Relaxed point defects in MgZnTeSe (R3m)

Each is one defect in a periodic cell, named by the atoms that it adds and removes. Nearby atoms may have rearranged, and its site needn't be the most stable one. Unless it was free, the lattice is the bulk crystal's, which may come from another functional.

One interstitial Te atom (Mg12Se12Te13Zn12, charge -1, atomic moments summing to 0.6 μB), relaxed in r2SCAN+rVV10:
49
Lattice="-8.5254 2.4611 -6.9391 -2.1314 -8.6138 -6.9391 -10.6568 1.2305 6.9391" pbc="T T T"
Zn -10.631 -3.647 -10.648
Te -12.711 -4.916 -9.753
Te -8.513 -4.873 -9.689
Mg -12.582 -4.814 -6.987
Mg -16.982 -4.949 -6.886
Mg -8.399 -4.884 -6.892
Mg -14.907 -1.264 -6.753
Mg -10.462 -1.217 -6.8
Se -14.7 -6.058 -6.518
Se -10.534 -6.125 -6.17
Se -12.663 -2.395 -6.194
Se -10.557 1.283 -6.206
Se -17.056 -2.483 -6.122
Se -8.333 -2.444 -6.064
Se -6.341 -6.087 -5.945
Zn -10.57 1.255 -3.775
Zn -10.678 -6.158 -3.716
Zn -12.831 -2.531 -3.735
Zn -8.489 -2.45 -3.625
Zn -16.992 -2.441 -3.649
Zn -14.978 1.225 -3.607
Zn -6.356 1.257 -3.635
Zn -6.359 -6.11 -3.502
Te -14.935 -3.972 -3.074
Te -12.719 0.011 -3.007
Zn -4.246 -2.343 -2.882
Te -8.555 -7.363 -2.751
Te -10.654 -3.69 -2.795
Te -17.142 0.044 -2.789
Te -8.512 0.021 -2.765
Te -6.43 -3.684 -2.574
Te -2.051 -3.721 -2.622
Te -4.367 0.247 -2.205
Se -14.873 -1.614 -0.595
Mg -14.893 -4.037 -0.211
Mg -12.7 -0.037 -0.242
Mg -12.709 -7.336 -0.068
Mg -10.604 -3.676 -0.005
Mg -8.499 0.027 0.026
Mg -16.814 -0.004 0.07
Mg -4.294 0.03 0.497
Se -10.623 -1.222 0.717
Se -12.712 -4.917 0.777
Se -17.047 2.531 0.818
Se -6.452 -1.255 0.881
Te -14.521 0.007 1.807
Zn -12.975 2.149 2.874
Zn -10.694 -1.209 3.176
Te -10.73 1.25 4.058

One interstitial Mg atom (Mg13Se12Te12Zn12, charge +2), relaxed in r2SCAN+rVV10:
49
Lattice="-8.5254 2.4611 -6.9391 -2.1314 -8.6138 -6.9391 -10.6568 1.2305 6.9391" pbc="T T T"
Zn -10.653 -3.878 -10.706
Te -12.81 -4.929 -9.749
Te -8.494 -4.902 -9.721
Mg -17.027 -4.906 -6.925
Mg -12.795 -4.937 -6.933
Mg -8.537 -4.924 -6.921
Mg -4.273 -4.902 -6.924
Mg -21.191 -4.848 -6.884
Mg -14.931 -1.237 -6.922
Mg -6.383 -1.247 -6.923
Mg -10.661 -1.365 -6.836
Se -10.649 1.239 -6.263
Se -14.917 -6.168 -6.186
Se -10.66 -6.154 -6.185
Se -6.399 -6.114 -6.164
Se -17.051 -2.462 -6.176
Se -12.821 -2.49 -6.172
Se -8.496 -2.478 -6.158
Zn -14.91 -6.068 -3.766
Zn -10.458 -6.034 -3.775
Zn -6.555 1.331 -3.763
Zn -6.404 -6.135 -3.72
Zn -12.794 -2.479 -3.726
Zn -8.518 -2.477 -3.713
Zn -4.329 -2.495 -3.746
Zn -17.026 -2.442 -3.744
Zn -14.929 1.239 -3.725
Zn -10.678 1.216 -3.62
Te -8.504 -7.397 -2.786
Te -2.13 -3.782 -2.801
Te -14.926 -3.674 -2.78
Te -10.661 -3.66 -2.783
Te -6.407 -3.701 -2.776
Te -17.029 -0.009 -2.776
Te -12.811 -0.018 -2.833
Te -8.545 -0.015 -2.809
Te -4.334 0.054 -2.803
Mg -2.129 -1.229 -1.893
Mg -10.627 -3.676 0.015
Mg -12.787 -0.001 -0.027
Mg -8.544 0.002 0.009
Mg -4.386 0.069 0.099
Se -12.781 -4.879 0.765
Se -14.902 -1.22 0.77
Se -10.669 -1.221 0.76
Se -6.436 -1.243 0.769
Se -17.015 2.448 0.766
Zn -10.579 -1.278 3.182
Te -10.582 1.268 4.117

Se in place of one Mg atom (Mg11Se13Te12Zn12, charge +2), relaxed in r2SCAN+rVV10:
48
Lattice="-8.5254 2.4611 -6.9391 -2.1314 -8.6138 -6.9391 -10.6568 1.2305 6.9391" pbc="T T T"
Zn -10.646 -3.772 -10.54
Te -12.798 -4.939 -9.707
Te -8.495 -4.916 -9.675
Mg -10.665 -1.331 -6.972
Mg -16.948 -4.867 -6.922
Mg -12.783 -4.93 -6.898
Mg -8.554 -4.939 -6.864
Mg -4.343 -4.917 -6.941
Mg -6.413 -1.31 -6.93
Mg -14.906 -1.225 -6.923
Se -12.796 -2.474 -6.161
Se -10.754 1.178 -6.178
Se -14.892 -6.187 -6.105
Se -10.685 -6.173 -6.079
Se -6.411 -6.163 -6.143
Se -17.024 -2.45 -6.122
Se -8.539 -2.47 -6.143
Zn -15.034 -6.081 -3.672
Zn -6.379 -6.144 -3.69
Zn -12.777 -2.451 -3.72
Zn -8.505 -2.464 -3.692
Zn -4.298 -2.483 -3.735
Zn -17.035 -2.446 -3.677
Zn -14.908 1.234 -3.722
Zn -10.642 1.24 -3.682
Zn -10.512 -6.073 -3.644
Zn -6.461 1.263 -3.608
Te -8.489 -7.41 -2.752
Te -14.902 -3.669 -2.769
Te -6.397 -3.702 -2.78
Te -2.17 -3.724 -2.832
Te -10.657 -3.649 -2.754
Te -17.015 0.005 -2.759
Te -12.78 0.004 -2.82
Te -8.552 -0.01 -2.77
Te -4.305 -0.02 -2.829
Se -12.767 -7.373 -0.054
Mg -10.553 -3.641 0.014
Mg -12.79 -0.009 -0.008
Mg -8.533 0.003 0.039
Mg -4.359 0.043 -0.034
Se -12.755 -4.901 0.799
Se -14.913 -1.242 0.76
Se -10.67 -1.202 0.84
Se -6.412 -1.234 0.777
Se -16.995 2.465 0.809
Zn -10.643 -1.367 3.276
Te -10.654 1.229 4.169

Se in place of one Mg atom (Mg11Se13Te12Zn12, charge -2), loosely relaxed in r2SCAN+rVV10:
48
Lattice="-8.5254 2.4611 -6.9391 -2.1314 -8.6138 -6.9391 -10.6568 1.2305 6.9391" pbc="T T T"
Zn -10.623 -3.61 -10.789
Te -8.517 -4.901 -9.79
Te -12.732 -4.884 -9.746
Mg -8.458 -5.016 -7.008
Mg -16.956 -4.788 -6.996
Mg -12.727 -4.892 -6.949
Mg -14.785 -1.2 -6.869
Mg -10.344 -1.127 -6.91
Mg -6.55 -1.146 -6.882
Se -8.871 1.106 -6.401
Se -10.609 -6.173 -6.258
Se -14.874 -6.079 -6.203
Se -6.308 -6.112 -6.175
Se -12.657 -2.467 -6.168
Se -16.989 -2.349 -6.165
Se -8.468 -2.666 -6.098
Se -11.325 0.976 -5.878
Zn -10.724 -6.139 -3.798
Zn -6.34 1.256 -3.798
Zn -14.798 -6.123 -3.736
Zn -6.346 -6.131 -3.708
Zn -8.515 -2.467 -3.654
Zn -17.029 -2.395 -3.696
Zn -12.756 -2.448 -3.713
Zn -4.242 -2.429 -3.675
Zn -14.954 1.268 -3.656
Zn -10.757 1.22 -3.528
Te -8.521 -7.31 -2.855
Te -14.916 -3.652 -2.806
Te -10.639 -3.686 -2.771
Te -2.105 -3.655 -2.782
Te -8.513 0.025 -2.821
Te -17.112 0.065 -2.771
Te -4.209 0.052 -2.802
Te -6.36 -3.677 -2.734
Te -12.901 -0.03 -2.643
Mg -14.784 -3.66 0.023
Mg -8.593 -0.026 -0.035
Mg -4.38 0.099 -0.045
Mg -10.707 -3.672 0.053
Mg -12.899 0.037 0.127
Se -12.749 -4.957 0.707
Se -16.77 2.46 0.741
Se -15.015 -1.215 0.815
Se -10.722 -1.187 0.763
Se -6.469 -1.193 0.803
Zn -10.682 -1.051 3.237
Te -10.612 1.332 4.216

Se in place of one Mg atom (Mg11Se13Te12Zn12, charge +1, atomic moments summing to 0.6 μB), loosely relaxed in r2SCAN+rVV10:
48
Lattice="-8.5254 2.4611 -6.9391 -2.1314 -8.6138 -6.9391 -10.6568 1.2305 6.9391" pbc="T T T"
Zn -10.624 -3.748 -10.579
Te -12.772 -4.953 -9.726
Te -8.497 -4.941 -9.694
Se -2.566 -8.355 -7.147
Mg -8.511 -4.96 -6.889
Mg -17.052 -4.914 -6.895
Mg -12.789 -4.95 -6.918
Mg -4.307 -4.892 -6.92
Mg -10.641 -1.378 -6.944
Mg -14.893 -1.246 -6.914
Mg -6.408 -1.225 -6.888
Se -14.92 -6.168 -6.149
Se -10.663 -6.161 -6.101
Se -6.377 -6.186 -6.139
Se -17.011 -2.465 -6.123
Se -12.791 -2.504 -6.148
Se -8.501 -2.504 -6.136
Se -10.809 1.077 -6.134
Zn -6.364 -6.152 -3.684
Zn -14.999 -6.114 -3.71
Zn -10.511 -6.079 -3.657
Zn -17.034 -2.46 -3.673
Zn -12.779 -2.462 -3.701
Zn -8.491 -2.465 -3.685
Zn -4.268 -2.474 -3.716
Zn -14.899 1.226 -3.699
Zn -10.625 1.197 -3.657
Zn -6.411 1.241 -3.712
Te -8.483 -7.407 -2.753
Te -14.902 -3.69 -2.767
Te -10.643 -3.653 -2.753
Te -6.376 -3.707 -2.771
Te -2.148 -3.724 -2.795
Te -12.776 -0.014 -2.787
Te -8.508 -0.014 -2.76
Te -4.279 -0.018 -2.794
Te -17.009 -0.009 -2.743
Mg -10.521 -3.615 0.023
Mg -12.8 -0.008 0.021
Mg -8.519 0.007 0.041
Mg -4.333 -0.008 0.004
Se -12.724 -4.748 0.812
Se -6.419 -1.253 0.794
Se -14.927 -1.221 0.779
Se -10.657 -1.18 0.847
Se -17.035 2.462 0.796
Zn -10.633 -1.349 3.295
Te -10.655 1.243 4.083

Se in place of one Mg atom (Mg11Se13Te12Zn12, charge -1, atomic moments summing to 0.6 μB), relaxed in r2SCAN+rVV10:
48
Lattice="-8.5254 2.4611 -6.9391 -2.1314 -8.6138 -6.9391 -10.6568 1.2305 6.9391" pbc="T T T"
Zn -10.617 -3.644 -10.794
Te -8.524 -4.905 -9.756
Te -12.738 -4.871 -9.732
Mg -8.5 -4.932 -6.956
Mg -10.482 -1.174 -6.957
Mg -12.736 -4.902 -6.927
Mg -16.943 -4.836 -6.935
Mg -14.83 -1.204 -6.883
Mg -6.401 -1.217 -6.91
Se -8.939 1.309 -6.72
Se -10.621 -6.155 -6.158
Se -6.346 -6.072 -6.16
Se -12.7 -2.464 -6.168
Se -16.996 -2.388 -6.157
Se -14.852 -6.116 -6.13
Se -8.478 -2.529 -6.116
Se -11.272 1.027 -5.933
Zn -6.344 1.276 -3.797
Zn -14.848 -6.13 -3.655
Zn -10.643 -6.13 -3.678
Zn -6.355 -6.124 -3.697
Zn -12.76 -2.457 -3.714
Zn -8.518 -2.454 -3.664
Zn -17.031 -2.437 -3.697
Zn -4.248 -2.44 -3.674
Zn -14.956 1.256 -3.673
Zn -10.756 1.257 -3.534
Te -8.521 0.053 -2.859
Te -8.488 -7.349 -2.797
Te -14.905 -3.66 -2.779
Te -10.639 -3.67 -2.759
Te -2.118 -3.68 -2.806
Te -17.081 0.023 -2.78
Te -4.243 0.037 -2.795
Te -6.376 -3.669 -2.747
Te -12.876 -0.021 -2.69
Mg -14.782 -3.687 0.04
Mg -8.572 0.021 -0.04
Mg -4.438 0.147 -0.039
Mg -10.683 -3.673 0.063
Mg -12.84 0.029 0.096
Se -12.728 -4.956 0.703
Se -16.821 2.432 0.73
Se -14.937 -1.238 0.814
Se -10.674 -1.186 0.758
Se -6.472 -1.194 0.795
Zn -10.667 -1.159 3.22
Te -10.617 1.239 4.221

Se in place of one Zn atom (Mg12Se13Te12Zn11, charge +2), loosely relaxed in r2SCAN+rVV10:
48
Lattice="-8.5254 2.4611 -6.9391 -2.1314 -8.6138 -6.9391 -10.6568 1.2305 6.9391" pbc="T T T"
Mg -10.653 -6.153 -13.718
Zn -10.658 -3.675 -10.658
Te -12.815 -4.92 -9.75
Te -8.54 -4.935 -9.777
Mg -12.84 -4.885 -6.969
Mg -8.472 -4.893 -7.003
Mg -4.271 -4.911 -6.923
Mg -14.896 -1.221 -6.922
Mg -10.649 -1.223 -6.931
Mg -6.386 -1.243 -6.925
Mg -17.069 -4.917 -6.797
Se -10.652 -6.157 -6.407
Se -14.916 -6.159 -6.184
Se -6.399 -6.15 -6.202
Se -12.774 -2.458 -6.179
Se -8.524 -2.467 -6.206
Se -17.024 -2.449 -6.175
Se -10.662 1.226 -6.169
Zn -14.98 -6.089 -3.753
Zn -6.327 -6.07 -3.789
Zn -8.408 -2.458 -3.795
Zn -12.871 -2.441 -3.754
Zn -17.054 -2.47 -3.727
Zn -4.247 -2.451 -3.732
Zn -14.941 1.141 -3.748
Zn -10.649 1.235 -3.725
Zn -6.374 1.214 -3.708
Se -10.687 -6.171 -3.642
Te -14.932 -3.686 -2.784
Te -6.364 -3.685 -2.781
Te -2.129 -3.676 -2.794
Te -17.051 -0.018 -2.785
Te -12.775 0.001 -2.792
Te -8.541 -0.035 -2.817
Te -4.24 -0.004 -2.788
Te -8.416 -7.421 -2.736
Te -10.629 -3.577 -2.734
Mg -8.516 -0.074 -0.032
Mg -12.809 -0.012 0.017
Mg -4.251 0.002 0.011
Mg -10.658 -3.712 0.142
Se -12.807 -4.913 0.769
Se -14.922 -1.233 0.766
Se -10.661 -1.226 0.751
Se -6.38 -1.225 0.766
Se -17.051 2.437 0.776
Zn -10.634 -1.327 3.181
Te -10.784 1.148 4.229

Se in place of one Zn atom (Mg12Se13Te12Zn11, charge +1, atomic moments summing to 0.6 μB), relaxed in r2SCAN+rVV10:
48
Lattice="-8.5254 2.4611 -6.9391 -2.1314 -8.6138 -6.9391 -10.6568 1.2305 6.9391" pbc="T T T"
Zn -10.656 -3.704 -10.672
Te -12.813 -4.923 -9.763
Te -8.517 -4.92 -9.79
Mg -12.772 -4.931 -6.959
Mg -8.547 -4.938 -6.999
Mg -14.901 -1.223 -6.941
Mg -10.653 -1.238 -6.938
Mg -17.043 -4.924 -6.835
Mg -8.558 2.438 -6.831
Se -10.653 -6.154 -6.355
Se -14.902 -6.158 -6.178
Se -6.396 -6.138 -6.239
Se -17.025 -2.451 -6.184
Se -12.782 -2.471 -6.195
Se -8.51 -2.474 -6.238
Se -10.691 1.206 -6.155
Zn -15.004 -6.115 -3.752
Zn -6.306 -6.07 -3.826
Zn -12.844 -2.448 -3.766
Zn -8.395 -2.425 -3.827
Zn -14.933 1.173 -3.769
Zn -17.039 -2.459 -3.731
Zn -4.244 -2.447 -3.731
Zn -10.664 1.22 -3.713
Zn -6.406 1.239 -3.731
Se -10.675 -6.164 -3.167
Te -14.917 -3.695 -2.805
Te -6.365 -3.684 -2.807
Te -2.144 -3.714 -2.805
Te -17.045 0 -2.804
Te -12.799 -0.013 -2.787
Te -8.538 -0.026 -2.826
Te -4.289 0.003 -2.799
Te -8.321 -7.433 -2.721
Te -10.588 -3.489 -2.723
Mg -14.912 -3.683 -0.006
Mg -17.034 -0.004 -0.007
Mg -12.795 -0.006 0.022
Mg -8.522 0.013 -0.02
Mg -4.261 0.003 0.004
Mg -10.649 -3.688 0.102
Se -12.791 -4.926 0.747
Se -6.395 -1.224 0.742
Se -17.054 2.453 0.748
Se -14.916 -1.233 0.759
Se -10.651 -1.217 0.757
Zn -10.658 -1.33 3.182
Te -10.902 1.083 4.248

Te in place of one Mg atom (Mg11Se12Te13Zn12, charge +2), loosely relaxed in r2SCAN+rVV10:
48
Lattice="-8.5254 2.4611 -6.9391 -2.1314 -8.6138 -6.9391 -10.6568 1.2305 6.9391" pbc="T T T"
Zn -10.656 -3.714 -10.559
Te -12.801 -4.925 -9.751
Te -8.511 -4.915 -9.729
Mg -16.908 -4.861 -6.974
Mg -4.362 -4.878 -6.972
Mg -10.69 -1.363 -6.98
Mg -6.405 -1.335 -6.972
Mg -12.779 -4.934 -6.94
Mg -8.544 -4.927 -6.918
Se -6.412 -6.154 -6.175
Se -17.033 -2.453 -6.166
Se -12.82 -2.492 -6.181
Se -8.54 -2.466 -6.176
Se -10.865 1.115 -6.153
Se -14.88 -6.185 -6.135
Se -10.668 -6.161 -6.144
Zn -15.026 -6.074 -3.701
Zn -10.508 -6.067 -3.713
Zn -6.396 -6.135 -3.723
Zn -17.044 -2.461 -3.723
Zn -12.788 -2.451 -3.742
Zn -8.517 -2.461 -3.725
Zn -4.303 -2.481 -3.737
Zn -14.914 1.229 -3.738
Zn -10.664 1.224 -3.646
Zn -6.407 1.245 -3.624
Te -8.498 -7.407 -2.797
Te -14.913 -3.664 -2.796
Te -10.664 -3.652 -2.801
Te -6.409 -3.696 -2.803
Te -2.162 -3.689 -2.824
Te -17.023 -0.008 -2.797
Te -12.802 -0.008 -2.817
Te -8.533 -0.005 -2.812
Te -4.274 -0.025 -2.818
Te -12.786 -7.379 0.002
Mg -6.387 -3.686 -0.009
Mg -10.532 -3.606 -0.04
Mg -12.801 -0.009 -0.02
Mg -8.533 0.011 -0.001
Mg -4.398 0.047 -0.04
Se -12.755 -4.735 0.799
Se -14.918 -1.229 0.76
Se -10.665 -1.188 0.797
Se -6.436 -1.241 0.762
Se -16.872 2.399 0.796
Zn -10.642 -1.366 3.229
Te -10.642 1.234 4.053

Te in place of one Mg atom (Mg11Se12Te13Zn12, charge +1, atomic moments summing to 0.6 μB), loosely relaxed in r2SCAN+rVV10:
48
Lattice="-8.5254 2.4611 -6.9391 -2.1314 -8.6138 -6.9391 -10.6568 1.2305 6.9391" pbc="T T T"
Zn -10.65 -3.704 -10.678
Te -12.791 -4.889 -9.738
Te -8.516 -4.88 -9.718
Te -8.53 1.847 -7.145
Mg -16.875 -4.816 -6.957
Mg -10.719 -1.311 -6.958
Mg -4.25 -4.961 -6.923
Mg -12.764 -4.929 -6.942
Mg -8.527 -4.863 -6.922
Mg -6.357 -1.29 -6.933
Se -10.637 -6.141 -6.169
Se -6.414 -6.102 -6.161
Se -12.836 -2.493 -6.172
Se -8.538 -2.404 -6.162
Se -14.861 -6.179 -6.143
Se -17.028 -2.411 -6.141
Se -11.014 1.117 -6.094
Zn -15.027 -6.057 -3.704
Zn -10.514 -6.052 -3.729
Zn -6.388 -6.116 -3.708
Zn -4.262 -2.475 -3.722
Zn -17.04 -2.421 -3.688
Zn -12.794 -2.444 -3.727
Zn -8.513 -2.426 -3.707
Zn -14.925 1.245 -3.727
Zn -10.703 1.267 -3.637
Zn -6.376 1.279 -3.61
Te -8.498 -7.38 -2.79
Te -14.919 -3.651 -2.775
Te -6.399 -3.667 -2.792
Te -2.133 -3.694 -2.815
Te -10.655 -3.64 -2.795
Te -17.053 0.043 -2.782
Te -12.822 0.002 -2.789
Te -8.542 0.046 -2.829
Te -4.26 -0.018 -2.784
Mg -10.642 -3.704 -0.001
Mg -6.391 -3.654 0.004
Mg -12.82 -0.016 0.004
Mg -8.569 0.021 -0.021
Mg -4.436 0.101 -0.013
Se -10.679 -1.235 0.724
Se -12.764 -4.932 0.761
Se -14.906 -1.279 0.773
Se -6.473 -1.209 0.769
Se -16.71 2.385 0.861
Zn -10.66 -1.302 3.159
Te -10.644 1.257 3.93

Te in place of one Zn atom (Mg12Se12Te13Zn11, charge +2), loosely relaxed in r2SCAN+rVV10:
48
Lattice="-8.5254 2.4611 -6.9391 -2.1314 -8.6138 -6.9391 -10.6568 1.2305 6.9391" pbc="T T T"
Mg -10.668 -6.163 -13.661
Zn -10.656 -3.685 -10.666
Te -12.809 -4.923 -9.781
Te -8.516 -4.92 -9.818
Mg -8.445 -4.878 -7.059
Mg -12.841 -4.882 -7.009
Mg -4.265 -4.909 -6.924
Mg -14.882 -1.214 -6.933
Mg -10.649 -1.233 -6.932
Mg -6.38 -1.243 -6.925
Mg -17.042 -4.924 -6.763
Se -10.63 -6.145 -6.567
Se -6.398 -6.147 -6.212
Se -12.772 -2.467 -6.176
Se -8.52 -2.471 -6.211
Se -17.007 -2.442 -6.188
Se -10.685 1.211 -6.162
Se -14.888 -6.164 -6.149
Zn -6.318 -6.068 -3.8
Zn -12.876 -2.438 -3.754
Zn -8.401 -2.44 -3.8
Te -10.703 -6.175 -3.662
Zn -15.017 -6.106 -3.72
Zn -17.035 -2.458 -3.742
Zn -4.252 -2.456 -3.73
Zn -14.941 1.128 -3.748
Zn -10.666 1.224 -3.726
Zn -6.391 1.225 -3.722
Te -14.929 -3.691 -2.784
Te -6.374 -3.689 -2.79
Te -2.153 -3.705 -2.79
Te -17.05 -0.015 -2.781
Te -12.783 -0.006 -2.78
Te -8.543 -0.023 -2.843
Te -4.288 -0.012 -2.787
Te -8.336 -7.471 -2.689
Te -10.627 -3.481 -2.682
Mg -8.515 -0.078 -0.068
Mg -12.801 -0.011 0.034
Mg -4.259 0.005 0.008
Mg -10.647 -3.687 0.181
Se -12.798 -4.908 0.76
Se -14.918 -1.233 0.769
Se -10.649 -1.202 0.796
Se -6.387 -1.22 0.769
Se -17.042 2.44 0.763
Zn -10.657 -1.336 3.228
Te -10.885 1.099 4.323

Te in place of one Zn atom (Mg12Se12Te13Zn11, charge +1, atomic moments summing to 0.6 μB), loosely relaxed in r2SCAN+rVV10:
48
Lattice="-8.5254 2.4611 -6.9391 -2.1314 -8.6138 -6.9391 -10.6568 1.2305 6.9391" pbc="T T T"
Zn -10.646 -3.731 -10.687
Te -12.788 -4.929 -9.767
Te -8.488 -4.904 -9.81
Mg -12.771 -4.927 -6.969
Mg -8.519 -4.925 -7.024
Mg -10.654 -1.238 -6.94
Mg -17.022 -4.93 -6.83
Mg -8.579 2.426 -6.794
Se -10.632 -6.146 -6.41
Se -6.382 -6.138 -6.25
Se -8.502 -2.466 -6.251
Se -14.885 -6.161 -6.152
Se -12.781 -2.473 -6.198
Se -17.017 -2.448 -6.21
Se -10.714 1.194 -6.122
Zn -6.26 -6.065 -3.842
Zn -17.017 -2.444 -3.762
Zn -12.855 -2.438 -3.772
Zn -8.386 -2.394 -3.843
Zn -14.934 1.168 -3.776
Zn -15.039 -6.122 -3.734
Zn -4.248 -2.454 -3.727
Zn -10.708 1.211 -3.684
Zn -6.416 1.256 -3.742
Te -10.697 -6.181 -3.15
Te -2.17 -3.758 -2.806
Te -14.914 -3.696 -2.81
Te -6.379 -3.685 -2.82
Te -17.046 0.006 -2.81
Te -12.833 -0.026 -2.77
Te -8.539 0.002 -2.838
Te -4.33 -0.004 -2.804
Te -8.188 -7.496 -2.693
Te -10.587 -3.352 -2.693
Mg -14.899 -3.678 -0.012
Mg -6.366 -3.682 -0.018
Mg -17.024 0.004 -0.014
Mg -12.791 -0.005 0.037
Mg -8.518 0.007 -0.036
Mg -4.263 0 -0.002
Mg -10.641 -3.667 0.111
Se -12.779 -4.926 0.733
Se -6.396 -1.227 0.739
Se -17.049 2.462 0.736
Se -14.914 -1.232 0.762
Se -10.644 -1.2 0.785
Zn -10.687 -1.36 3.204
Te -11.048 0.998 4.318

Mg in place of one Se atom (Mg13Se11Te12Zn12, charge +4), relaxed in r2SCAN+rVV10:
48
Lattice="-8.5254 2.4611 -6.9391 -2.1314 -8.6138 -6.9391 -10.6568 1.2305 6.9391" pbc="T T T"
Zn -10.668 -3.566 -10.788
Te -12.718 -4.921 -9.88
Te -8.544 -4.857 -9.946
Mg -13.334 -4.555 -7.275
Mg -7.971 -4.575 -7.312
Mg -10.665 -1.187 -7.046
Mg -2.27 -8.54 -6.941
Mg -17.023 -4.839 -6.9
Mg -6.386 -1.249 -6.887
Se -17.009 -2.355 -6.313
Se -10.724 1.244 -6.287
Se -6.373 -6.156 -6.246
Se -14.936 -6.15 -6.211
Se -12.772 -2.381 -6.222
Se -8.557 -2.408 -6.243
Zn -17.006 -2.589 -3.923
Zn -10.738 1.248 -3.869
Zn -15.082 -5.987 -3.805
Zn -6.182 -5.983 -3.846
Zn -4.256 -2.459 -3.818
Zn -12.833 -2.375 -3.796
Zn -8.444 -2.378 -3.81
Zn -14.888 1.159 -3.805
Zn -6.335 1.27 -3.692
Mg -10.6 -5.93 -3.412
Te -8.533 0.119 -3.007
Te -2.148 -3.647 -2.869
Te -12.789 0.038 -2.851
Te -4.255 -0.001 -2.907
Te -8.407 -7.401 -2.83
Te -14.906 -3.624 -2.835
Te -6.388 -3.628 -2.84
Te -10.638 -3.377 -2.812
Te -17.05 -0.05 -2.835
Zn -17.05 2.452 -1.965
Mg -8.559 -0.535 -0.382
Mg -12.835 0.011 -0.075
Mg -4.275 0.028 -0.125
Mg -14.886 -3.681 -0.033
Mg -10.683 -3.625 -0.023
Mg -6.325 -3.573 -0.037
Se -17.09 2.522 0.576
Se -12.772 -4.883 0.666
Se -14.926 -1.233 0.691
Se -10.696 -1.163 0.73
Se -6.402 -1.128 0.718
Zn -10.689 -1.278 3.146
Te -10.722 1.255 4.066

Mg in place of one Se atom (Mg13Se11Te12Zn12, charge -2), loosely relaxed in r2SCAN+rVV10:
48
Lattice="-8.5254 2.4611 -6.9391 -2.1314 -8.6138 -6.9391 -10.6568 1.2305 6.9391" pbc="T T T"
Zn -10.593 -3.731 -10.63
Te -8.393 -4.852 -9.7
Te -12.733 -4.924 -9.57
Mg -10.679 -6.167 -7.84
Mg -17.169 -4.895 -7.136
Mg -10.613 -1.255 -6.882
Mg -8.575 -4.954 -6.576
Mg -12.899 -4.842 -6.364
Se -17.045 -2.461 -6.281
Se -15.158 -6.121 -6.165
Se -6.253 -6.119 -6.099
Se -8.427 -2.359 -6.1
Se -12.809 -2.301 -6.116
Se -10.651 1.233 -6.131
Zn -11.116 -6.427 -5.345
Zn -16.978 -2.424 -3.827
Zn -14.933 -6.179 -3.695
Zn -4.224 -2.439 -3.688
Zn -14.83 1.315 -3.664
Zn -10.626 1.253 -3.674
Zn -6.39 1.3 -3.697
Zn -6.415 -6.194 -3.624
Zn -8.571 -2.456 -3.627
Zn -12.666 -2.415 -3.647
Te -8.685 -7.261 -2.991
Te -10.627 -3.882 -2.98
Te -14.872 -3.664 -2.82
Te -6.363 -3.676 -2.805
Te -2.131 -3.724 -2.751
Te -17.003 0.026 -2.821
Te -12.746 0.032 -2.716
Te -4.287 0.016 -2.749
Te -8.503 0.05 -2.638
Mg -10.689 -3.805 -0.19
Mg -14.844 -3.661 -0.004
Mg -6.391 -3.696 -0.037
Mg -16.987 0.046 -0.007
Mg -12.706 0.05 0.074
Mg -4.259 0.051 0.055
Mg -8.512 -0.143 0.565
Se -12.778 -4.99 0.775
Se -10.753 -1.45 0.772
Se -6.264 -1.332 0.811
Se -14.868 -1.201 0.783
Se -17.107 2.5 0.768
Zn -10.683 -1.229 3.243
Te -10.614 1.254 4.026
Mg -10.712 1.201 6.815

Mg in place of one Se atom (Mg13Se11Te12Zn12, charge -4), loosely relaxed in r2SCAN+rVV10:
48
Lattice="-8.5254 2.4611 -6.9391 -2.1314 -8.6138 -6.9391 -10.6568 1.2305 6.9391" pbc="T T T"
Zn -10.676 -3.768 -10.567
Te -12.9 -4.883 -9.667
Te -8.43 -4.871 -9.695
Mg -10.668 -6.16 -8.021
Mg -17.087 -4.905 -7.045
Mg -10.666 -1.301 -6.868
Mg -8.583 -4.954 -6.577
Mg -12.726 -5.082 -6.431
Se -6.247 -6.104 -6.284
Se -16.995 -2.432 -6.285
Se -8.409 -2.357 -6.281
Se -15.101 -6.15 -6.062
Se -12.817 -2.442 -6.134
Se -10.709 1.2 -6.128
Zn -10.573 -6.112 -5.419
Zn -6.479 -6.228 -3.818
Zn -8.627 -2.495 -3.815
Zn -17.01 -2.433 -3.831
Zn -12.668 -2.473 -3.667
Zn -4.268 -2.469 -3.668
Zn -14.87 1.342 -3.667
Zn -14.896 -6.216 -3.591
Zn -10.626 1.25 -3.641
Zn -6.465 1.247 -3.621
Te -8.663 -7.29 -2.85
Te -10.64 -3.848 -2.847
Te -14.887 -3.664 -2.804
Te -6.412 -3.707 -2.843
Te -17.009 0.023 -2.8
Te -2.163 -3.727 -2.729
Te -8.554 -0.115 -2.728
Te -12.785 0.001 -2.745
Te -4.304 -0.013 -2.727
Mg -10.656 -3.734 -0.106
Mg -0.081 -0.048 -0.057
Mg -14.791 -3.654 -0.006
Mg -6.331 -3.658 -0.042
Mg -16.953 0.09 -0.006
Mg -4.328 0.027 0.07
Mg -12.68 0.063 0.054
Mg -8.635 0.129 0.507
Se -12.75 -4.986 0.824
Se -6.391 -1.268 0.806
Se -14.854 -1.195 0.791
Se -17.088 2.523 0.826
Se -10.747 -1.391 0.874
Zn -10.703 -1.177 3.347
Te -10.569 1.28 4.137
